Relaxed surfaces of As2Be2O7 (Pmn21)

Miller indices refer to the conventional cell with roughly a = 12.4 Å, b = 5.0 Å, c = 4.6 Å. A slab's termination, or an adsorbate's site, needn't be the most stable one. Unless it was free, the lattice is the bulk crystal's, which may come from another functional.

A (101) slab (12 As, 12 Be and 42 O atoms), relaxed in r2SCAN with the first 22 atoms held:
66
Lattice="5.0508 0 0 0 12.9745 0 0 0 26.478" pbc="T T F"
O 3.152 3.425 11.335
O 1.898 9.912 11.335
Be 1.702 2.76 11.864
Be 3.348 9.247 11.864
O 0.738 4.036 12.024
O 4.313 10.524 12.024
As 4.208 4.134 12.488
O 3.753 5.809 12.489
As 0.842 10.622 12.488
O 1.297 12.297 12.489
O 4.313 0.942 13.348
O 1.898 1.858 13.256
O 0.738 7.429 13.348
O 3.152 8.345 13.256
As 0.842 0.555 13.623
As 4.208 7.042 13.623
O 3.83 3.497 13.967
O 1.221 9.984 13.967
Be 3.348 1.989 14.095
Be 1.702 8.476 14.095
O 1.221 0.022 15.143
O 3.83 6.509 15.143
O 3.037 5.166 7.005
O 2.014 11.653 7.005
O 0.613 5.673 7.484
O 4.438 12.16 7.484
Be 1.754 4.725 7.72
Be 3.296 11.212 7.72
O 1.238 1.074 8.045
O 3.812 7.562 8.045
As 4.126 5.836 8.067
As 0.925 12.324 8.067
O 1.869 3.586 8.826
O 3.181 10.073 8.826
O 4.292 2.693 8.938
O 0.759 9.18 8.938
As 0.812 2.276 9.227
As 4.239 8.763 9.227
O 3.84 5.25 9.597
O 1.211 11.737 9.597
Be 3.354 3.732 9.739
Be 1.697 10.219 9.739
O 1.236 1.733 10.719
O 3.815 8.221 10.719
O 3.152 1.727 15.719
O 1.898 8.214 15.719
Be 1.687 1.058 16.272
Be 3.364 7.545 16.272
O 0.723 2.336 16.358
O 4.328 8.823 16.358
As 4.209 2.466 16.884
O 3.731 4.103 16.948
As 0.841 8.953 16.884
O 1.32 10.59 16.948
O 1.95 0.13 17.604
O 3.101 6.617 17.604
O 0.634 5.578 17.999
O 4.416 12.066 17.999
Be 3.431 0.227 18.192
Be 1.62 6.714 18.192
O 3.902 1.693 18.321
As 4.056 5.289 18.258
O 1.149 8.18 18.321
As 0.994 11.776 18.258
O 3.438 4.891 19.681
O 1.612 11.378 19.681
